Relaxed point defects in Ag2SnBeS4 (I-4)

Each is one defect in a periodic cell, named by the atoms that it adds and removes. Nearby atoms may have rearranged, and its site needn't be the most stable one. Unless it was free, the lattice is the bulk crystal's, which may come from another functional.

Be in place of one Sn atom (Ag12Be7S24Sn5, charge -1, atomic moments summing to 0.8 μB), relaxed in r2SCAN+rVV10:
48
Lattice="-8.5681 2.856 -5.126 -2.856 8.5681 5.126 2.856 8.5681 -5.126" pbc="T T T"
Ag -5.699 11.427 -10.217
Be -2.942 11.415 -7.608
Ag -5.637 8.694 -7.432
Ag -5.806 14.21 -7.444
S -7.269 6.907 -6.536
S -7.123 12.404 -6.367
S -4.261 10.44 -6.343
Ag -8.439 14.211 -5.271
Ag -2.922 8.684 -5.194
Sn -5.711 5.685 -5.135
Be -5.704 11.427 -5.102
Ag -8.468 8.667 -5.031
Ag -3.025 14.221 -5.044
S -6.699 9.985 -3.894
S -4.724 12.86 -3.859
S -6.943 4.199 -3.671
S 1.226 7.229 -3.686
S -4.507 7.254 -3.741
S -1.147 9.847 -3.704
S -6.946 15.61 -3.7
Ag -8.478 11.303 -2.755
Ag -2.945 11.487 -2.784
Be -5.739 8.635 -2.675
Ag -2.866 5.69 -2.56
Be -5.715 14.205 -2.641
Ag -2.895 17.112 -2.556
Be 0.083 8.578 -2.472
S -4.398 9.784 -1.458
S -1.292 1.65 -1.426
S -4.419 4.057 -1.37
S -7.009 7.418 -1.433
S -1.302 7.356 -1.414
S -10.135 9.789 -1.435
S -7.052 13.042 -1.444
S -1.308 13.049 -1.439
S -4.459 15.445 -1.392
Sn -2.833 2.864 0.009
Sn -8.585 8.578 -0.006
Sn -2.862 8.572 -0.03
Ag -5.73 11.398 -0.012
Sn -2.847 14.28 -0.012
S -1.608 4.418 1.407
S -4.077 6.985 1.354
S -7.422 10.146 1.429
S -1.624 10.122 1.365
S -4.048 12.705 1.381
Be -2.858 5.701 2.536
Be -2.833 11.414 2.534

Sn in place of one S atom (Ag12Be6S23Sn7, charge -2), relaxed in r2SCAN+rVV10:
48
Lattice="-8.5681 2.856 -5.126 -2.856 8.5681 5.126 2.856 8.5681 -5.126" pbc="T T T"
Ag -5.562 8.528 -7.757
Be -2.856 10.964 -7.677
S -7.255 7.031 -6.685
S -4.107 9.986 -6.35
S -7.329 12.524 -6.391
Sn -5.848 5.705 -5.156
Ag -8.56 8.519 -5.116
Sn -5.656 11.386 -5.106
Ag -2.578 8.491 -4.904
S -4.531 7.349 -3.84
S -6.797 15.556 -3.821
Sn -7.25 3.905 -3.663
S -6.901 9.87 -3.703
S -0.99 9.915 -3.682
S -4.4 12.942 -3.735
S 1.143 7.161 -3.624
Ag -3.039 5.62 -2.625
Be -5.659 8.577 -2.599
Ag -2.725 11.352 -2.596
Be -5.595 14.281 -2.633
Ag -8.62 5.792 -2.549
Be -0.042 8.517 -2.499
Ag -8.468 11.504 -2.502
S -5.161 4.237 -2.047
S -6.943 13.24 -1.49
S -1.395 7.284 -1.416
S -6.932 7.392 -1.409
S -4.422 9.816 -1.384
S -1.261 13.15 -1.376
S -4.32 15.486 -1.436
S -1.257 1.888 -1.292
S -10.084 9.9 -1.325
Ag -0.472 16.976 -0.254
Sn -3.038 3.315 -0.058
Sn -8.49 8.583 -0.061
Ag -5.917 11.472 -0.066
Ag -5.558 5.656 -0.007
Sn -2.862 8.584 -0.008
Ag -0.011 11.46 0.017
Sn -2.895 14.217 0.036
S -4.043 7.022 1.42
S -1.659 10.125 1.403
S -4.135 12.657 1.369
S -7.212 9.928 1.472
S -1.575 4.562 1.607
Be -2.769 5.816 2.628
Be -2.85 11.458 2.555
Ag -5.464 8.623 2.833

Sn in place of one S atom (Ag12Be6S23Sn7, charge -1, atomic moments summing to 0.6 μB), relaxed in r2SCAN+rVV10:
48
Lattice="-8.5681 2.856 -5.126 -2.856 8.5681 5.126 2.856 8.5681 -5.126" pbc="T T T"
Ag -5.588 8.514 -7.858
Be -2.834 10.95 -7.553
Ag -5.953 14.347 -7.312
S -7.266 7.06 -6.709
S -4.155 9.954 -6.388
S -7.301 12.458 -6.373
Sn -5.811 5.801 -5.199
Sn -5.644 11.333 -5.042
Ag -2.552 8.542 -4.939
S -4.483 7.373 -3.838
S -6.814 15.52 -3.833
S 1.148 7.177 -3.672
S -6.917 9.833 -3.673
S -0.968 9.95 -3.691
S -4.412 12.929 -3.71
Sn -7.285 4.052 -3.638
Ag -3.011 5.619 -2.651
Be -5.652 8.553 -2.591
Ag -2.732 11.332 -2.584
Be -5.619 14.276 -2.614
Be -0.045 8.506 -2.55
Ag -8.489 11.49 -2.52
S -5.201 4.261 -2.088
S -6.98 13.225 -1.47
S -4.331 15.494 -1.457
S -6.914 7.341 -1.387
S -1.381 7.297 -1.439
S -4.43 9.796 -1.378
S -1.251 13.144 -1.405
S -1.262 1.885 -1.324
S -10.079 9.895 -1.309
Ag -0.417 17.028 -0.239
Sn -2.99 3.329 -0.056
Sn -8.499 8.551 -0.058
Ag -5.876 11.473 -0.072
Ag -5.518 5.587 0.039
Ag 0.003 5.688 -0.015
Sn -2.851 8.579 -0.016
Ag -0.021 11.434 -0.029
Sn -2.887 14.222 0
S -4.122 12.667 1.35
S -4.021 7.016 1.415
S -7.274 9.983 1.439
S -1.648 10.126 1.391
S -1.51 4.545 1.609
Be -2.843 11.462 2.533
Be -2.748 5.809 2.614
Ag -5.488 8.634 2.783

Sn in place of one Ag atom (Ag11Be6S24Sn7, charge +3), relaxed in r2SCAN+rVV10:
48
Lattice="-8.5681 2.856 -5.126 -2.856 8.5681 5.126 2.856 8.5681 -5.126" pbc="T T T"
Ag -5.713 8.506 -7.65
Be -2.868 11.319 -7.624
S -7.216 12.645 -6.561
S -7.321 6.934 -6.531
S -4.177 10.176 -6.51
Sn -5.662 5.791 -5.241
Ag -2.929 8.505 -5.065
Sn -5.704 11.432 -5.113
Ag -8.543 14.228 -5.121
Sn -0.129 11.476 -5.023
Sn -5.64 17.098 -5.016
S -6.971 4.137 -3.761
S 1.249 7.275 -3.775
S -4.564 7.207 -3.655
S -1.24 9.821 -3.721
S -6.911 9.854 -3.746
S -4.496 12.993 -3.736
S -6.926 15.556 -3.718
Be -5.729 8.594 -2.569
Ag -8.48 11.432 -2.617
Ag -2.888 11.414 -2.559
Be -5.701 14.262 -2.581
Be -0.098 14.29 -2.632
Ag -2.912 17.113 -2.582
Ag -2.844 5.718 -2.526
Ag -8.588 5.805 -2.528
Be 0.004 8.655 -2.521
S -1.259 7.376 -1.455
S -1.288 1.631 -1.361
S -4.429 4.051 -1.438
S -7.039 7.401 -1.417
S -10.146 9.828 -1.373
S -4.421 9.769 -1.41
S -1.249 13.034 -1.433
S -6.981 13.058 -1.401
S -4.438 15.484 -1.385
Sn -2.836 8.571 -0.06
Sn -2.888 14.17 -0.13
Ag -5.716 5.736 0.001
Ag -0.025 5.758 0.013
Ag -5.636 11.448 0.022
S -1.674 4.461 1.392
S -4.073 7.053 1.372
S -1.62 10.08 1.391
S -7.336 10.177 1.411
S -4.012 12.735 1.444
Be -2.75 11.417 2.481
Sn -2.865 8.573 5.116

Sn in place of one Ag atom (Ag11Be6S24Sn7, charge +1), loosely relaxed in r2SCAN+rVV10:
48
Lattice="-8.5681 2.856 -5.126 -2.856 8.5681 5.126 2.856 8.5681 -5.126" pbc="T T T"
Ag -5.725 8.523 -7.703
Be -2.837 11.404 -7.678
Sn -5.714 14.274 -7.61
S -4.172 10.207 -6.569
S -7.279 6.901 -6.514
S -7.418 12.467 -6.396
Sn -5.631 5.743 -5.191
Sn -0.057 11.389 -5.16
Ag -8.534 8.592 -5.118
Ag -2.856 8.564 -5.136
Ag 2.803 8.559 -5.097
Sn -5.702 11.338 -5.093
Ag -2.84 14.271 -5.1
S -6.807 4.085 -3.846
S -4.525 12.973 -3.771
S -6.888 15.576 -3.759
S 1.182 7.242 -3.714
S -4.499 7.269 -3.707
S -6.908 9.831 -3.677
S -1.206 9.845 -3.716
Ag -2.882 5.652 -2.591
Be -0.067 8.475 -2.577
Be -5.643 8.619 -2.553
Ag -8.565 11.434 -2.562
Ag -2.824 11.477 -2.592
Be -5.689 14.279 -2.598
Ag -2.848 17.141 -2.531
S -6.97 13.079 -1.452
S -1.291 1.672 -1.389
S -4.46 4.059 -1.403
S -1.357 7.307 -1.417
S -10.13 9.792 -1.412
S -4.354 9.822 -1.424
S -1.291 13.106 -1.416
S -4.415 15.47 -1.418
S -6.894 7.514 -1.272
Sn -2.849 8.582 -0.007
Ag -5.705 11.428 -0.003
Ag -0.017 11.473 0.001
Sn -2.873 14.268 -0.01
Sn -8.59 8.655 0.051
S -1.752 4.49 1.317
S -4.069 7.047 1.406
S -7.333 10.149 1.443
S -1.649 10.127 1.407
S -4.044 12.706 1.399
Be -2.852 11.416 2.55
Be -2.898 5.765 2.569

Sn in place of one Ag atom (Ag11Be6S24Sn7, charge +2, atomic moments summing to 0.7 μB), loosely relaxed in r2SCAN+rVV10:
48
Lattice="-8.5681 2.856 -5.126 -2.856 8.5681 5.126 2.856 8.5681 -5.126" pbc="T T T"
Ag -5.694 8.516 -7.689
Be -2.861 11.375 -7.666
S -4.181 10.212 -6.557
S -7.24 12.628 -6.564
S -7.294 6.929 -6.525
Sn -5.658 5.783 -5.188
Ag -2.887 8.573 -5.125
Sn -5.707 11.427 -5.125
Sn -0.112 11.484 -5.07
Ag -8.562 14.216 -5.112
Ag -2.841 14.306 -5.083
Sn -5.627 17.067 -5.072
S -6.907 4.19 -3.731
S 1.174 7.221 -3.711
S -4.508 7.268 -3.704
S -1.224 9.845 -3.726
S -6.9 9.856 -3.738
S -4.503 12.981 -3.73
S -6.914 15.547 -3.736
Ag -8.591 5.771 -2.558
Be -5.706 8.581 -2.572
Ag -8.5 11.434 -2.588
Be -5.708 14.26 -2.584
Be -0.045 14.258 -2.599
Ag -2.853 5.722 -2.543
Be -0.022 8.611 -2.532
Ag -2.878 11.421 -2.547
Ag -2.9 17.124 -2.545
S -1.36 1.722 -1.418
S -4.453 4.077 -1.429
S -6.988 7.353 -1.425
S -1.289 7.378 -1.416
S -10.05 9.725 -1.431
S -4.422 9.767 -1.396
S -6.992 13.074 -1.405
S -1.264 13.052 -1.399
S -4.44 15.476 -1.402
Sn -2.902 14.202 -0.073
Ag -0.005 5.743 0.01
Sn -2.856 8.568 -0.015
Ag -5.688 11.428 0.009
S -1.668 4.437 1.387
S -4.055 7.041 1.436
S -7.36 10.144 1.401
S -1.653 10.093 1.432
S -4.056 12.719 1.424
Be -2.806 11.447 2.513
Sn -2.864 8.558 5.093

Sn in place of one Be atom (Ag12Be5S24Sn7, charge +2), relaxed in r2SCAN+rVV10:
48
Lattice="-8.5681 2.856 -5.126 -2.856 8.5681 5.126 2.856 8.5681 -5.126" pbc="T T T"
Be -2.86 11.419 -7.688
Ag -5.765 14.318 -7.68
Ag -5.782 8.592 -7.583
S -4.121 10.164 -6.562
S -7.274 6.908 -6.514
S -7.263 12.617 -6.546
Sn -5.761 11.296 -5.239
Ag -8.567 2.907 -5.111
Sn -5.832 5.743 -5.003
Ag -2.919 8.664 -4.968
S -4.327 12.833 -3.925
S -7.088 15.687 -3.932
S -4.51 7.247 -3.687
S 1.248 7.304 -3.699
S -6.904 9.857 -3.707
S -1.145 9.866 -3.724
S -6.96 4.136 -3.647
Ag -8.647 11.357 -2.682
Be -5.7 8.562 -2.564
Be 0.001 8.559 -2.564
Sn -5.708 14.261 -2.56
Ag -2.848 5.71 -2.506
Ag -2.789 11.319 -2.48
S -1.328 13.102 -1.468
S -1.273 1.681 -1.392
S -4.403 4.023 -1.427
S -7.024 7.378 -1.432
S -1.284 7.37 -1.416
S -10.197 9.811 -1.423
S -4.413 9.755 -1.405
S -7.148 12.881 -1.203
S -4.271 15.663 -1.226
Ag -5.594 5.793 -0.124
Sn -8.541 8.687 -0.127
Ag -0.129 11.345 -0.124
Sn -2.838 2.872 -0.006
Ag -0.01 5.731 0.016
Sn -2.836 8.563 -0.019
Sn -2.732 14.24 0.099
Ag -5.601 11.295 0.156
S -1.664 4.438 1.397
S -4.052 7.023 1.382
S -7.395 10.098 1.431
S -1.671 10.134 1.402
S -4.037 12.741 1.436
Be -2.865 5.724 2.519
Ag -5.607 8.66 2.477
Be -2.856 11.419 2.57

Sn in place of one Be atom (Ag12Be5S24Sn7, charge +1, atomic moments summing to 0.7 μB), loosely relaxed in r2SCAN+rVV10:
48
Lattice="-8.5681 2.856 -5.126 -2.856 8.5681 5.126 2.856 8.5681 -5.126" pbc="T T T"
Be -2.872 11.381 -7.677
Ag -5.74 8.493 -7.589
Ag -5.822 14.37 -7.615
S -4.09 10.084 -6.568
S -7.269 6.884 -6.47
S -7.253 12.589 -6.514
Sn -5.689 11.285 -5.251
Ag -8.555 2.888 -5.09
Sn -5.866 5.664 -4.947
Ag -2.899 8.6 -4.942
S -4.266 12.799 -3.998
S -7.112 15.721 -4.021
S -4.546 7.229 -3.679
S -6.892 9.87 -3.734
S -1.129 9.867 -3.701
S 1.304 7.285 -3.626
S -7.033 4.127 -3.533
Ag -8.618 11.397 -2.729
Be -5.717 8.573 -2.574
Be 0.033 8.559 -2.555
Ag -2.843 5.717 -2.527
Ag -2.814 11.33 -2.515
Sn -5.724 14.24 -2.517
S -4.386 4.002 -1.452
S -10.219 9.868 -1.502
S -1.353 13.125 -1.487
S -1.245 1.688 -1.381
S -7.049 7.43 -1.432
S -1.283 7.38 -1.421
S -4.419 9.765 -1.413
S -4.162 15.751 -1.197
S -7.262 12.767 -1.085
Ag -5.622 5.797 -0.177
Ag -0.131 11.366 -0.16
Sn -8.605 8.727 -0.147
Sn -2.84 2.859 -0.006
Ag -0.008 5.739 0.014
Sn -2.84 8.574 -0.028
Sn -2.711 14.296 0.105
Ag -5.582 11.303 0.179
S -4.075 7.024 1.333
S -1.684 4.456 1.383
S -7.411 10.086 1.421
S -1.674 10.16 1.375
S -4.005 12.764 1.432
Be -2.894 5.743 2.505
Ag -5.576 8.692 2.457
Be -2.843 11.44 2.576

One Be vacancy (Ag24Be11S48Sn12, charge -2), relaxed in r2SCAN+rVV10:
95
Lattice="-5.7121 5.7121 -10.2521 -8.5681 -8.5681 -5.126 -8.5681 8.5681 5.126" pbc="T T T"
S -12.621 -1.56 -13.958
Ag -14.265 -0.017 -12.676
S -12.74 -4.105 -11.737
S -18.396 1.659 -11.662
S -12.719 1.697 -11.628
Ag -11.423 -5.664 -10.267
Sn -19.965 2.852 -10.272
Sn -14.214 -2.875 -10.23
Ag -11.568 -0.077 -10.186
Ag -17.016 0.05 -10.201
Sn -8.601 2.815 -10.236
Sn -14.355 2.854 -10.231
Ag -11.425 5.68 -10.229
S -18.776 4.41 -8.855
S -13.085 4.41 -8.854
S -7.392 4.394 -8.867
S -9.759 7.006 -8.855
S -9.756 -4.413 -8.825
S -13.198 -1.323 -8.799
S -15.385 1.304 -8.809
S -9.8 1.261 -8.849
S -15.474 6.994 -8.842
Ag -11.438 -2.78 -7.853
Ag -17.114 2.777 -7.815
Ag -5.73 2.801 -7.764
Be -8.595 -0.027 -7.678
Be -19.987 5.686 -7.689
Be -14.262 5.677 -7.682
Be -8.552 5.715 -7.683
Ag -17.14 8.541 -7.67
Ag -11.405 8.57 -7.677
Ag -11.484 2.82 -7.537
S -15.605 -1.102 -6.56
S -12.965 1.091 -6.573
S -9.862 -6.889 -6.487
S -9.855 -1.202 -6.502
S -7.276 1.191 -6.536
S -15.569 4.489 -6.517
S -9.873 4.515 -6.55
S -18.712 6.893 -6.508
S -12.969 6.897 -6.522
S -7.265 6.854 -6.509
S -15.577 10.202 -6.49
Ag -14.234 2.727 -5.206
Sn -11.437 -5.677 -5.112
Ag -8.59 -2.867 -5.125
Sn -5.694 0.015 -5.139
Sn -11.416 0.077 -5.136
Ag -8.604 2.85 -5.128
Sn -17.128 5.691 -5.132
Sn -11.402 5.713 -5.11
Ag -14.277 8.526 -5.103
Ag -14.274 14.262 -5.119
S -12.586 -1.578 -3.779
S -6.872 -1.574 -3.754
S -12.584 9.841 -3.759
S -10.203 -4.175 -3.685
S -15.982 1.552 -3.733
S -4.518 1.578 -3.719
S -12.608 4.129 -3.738
S -6.915 4.126 -3.744
S -15.945 7.249 -3.712
S -10.182 7.26 -3.725
S -10.177 1.552 -3.645
Ag -14.262 -0.009 -2.704
Be -11.41 -2.819 -2.584
Ag -8.442 0.01 -2.563
Be -17.126 2.841 -2.557
Be -11.404 2.854 -2.551
Be -5.717 2.898 -2.552
Ag -14.256 5.69 -2.589
Be -11.375 8.57 -2.566
Be -5.715 -2.873 -2.548
Ag -2.897 0.063 -2.501
Ag -8.491 5.707 -2.402
S -10.089 -1.611 -1.484
S -4.417 -1.674 -1.396
S -12.728 1.649 -1.41
S -6.971 1.687 -1.353
S -15.828 4.05 -1.393
S -10.133 4.055 -1.366
S -4.407 4.094 -1.395
S -12.712 7.375 -1.42
S -10.143 9.764 -1.367
Ag -5.807 5.804 -0.069
Ag -11.405 -0.035 -0.032
Sn -14.276 2.841 0.006
Sn -8.566 2.859 0.031
Ag -11.406 5.753 0.027
Sn -8.582 8.489 0
S -13.075 4.4 1.408
S -7.377 4.422 1.435
S -9.818 7.026 1.511
Be -8.591 5.71 2.596
S -7.252 6.912 3.717
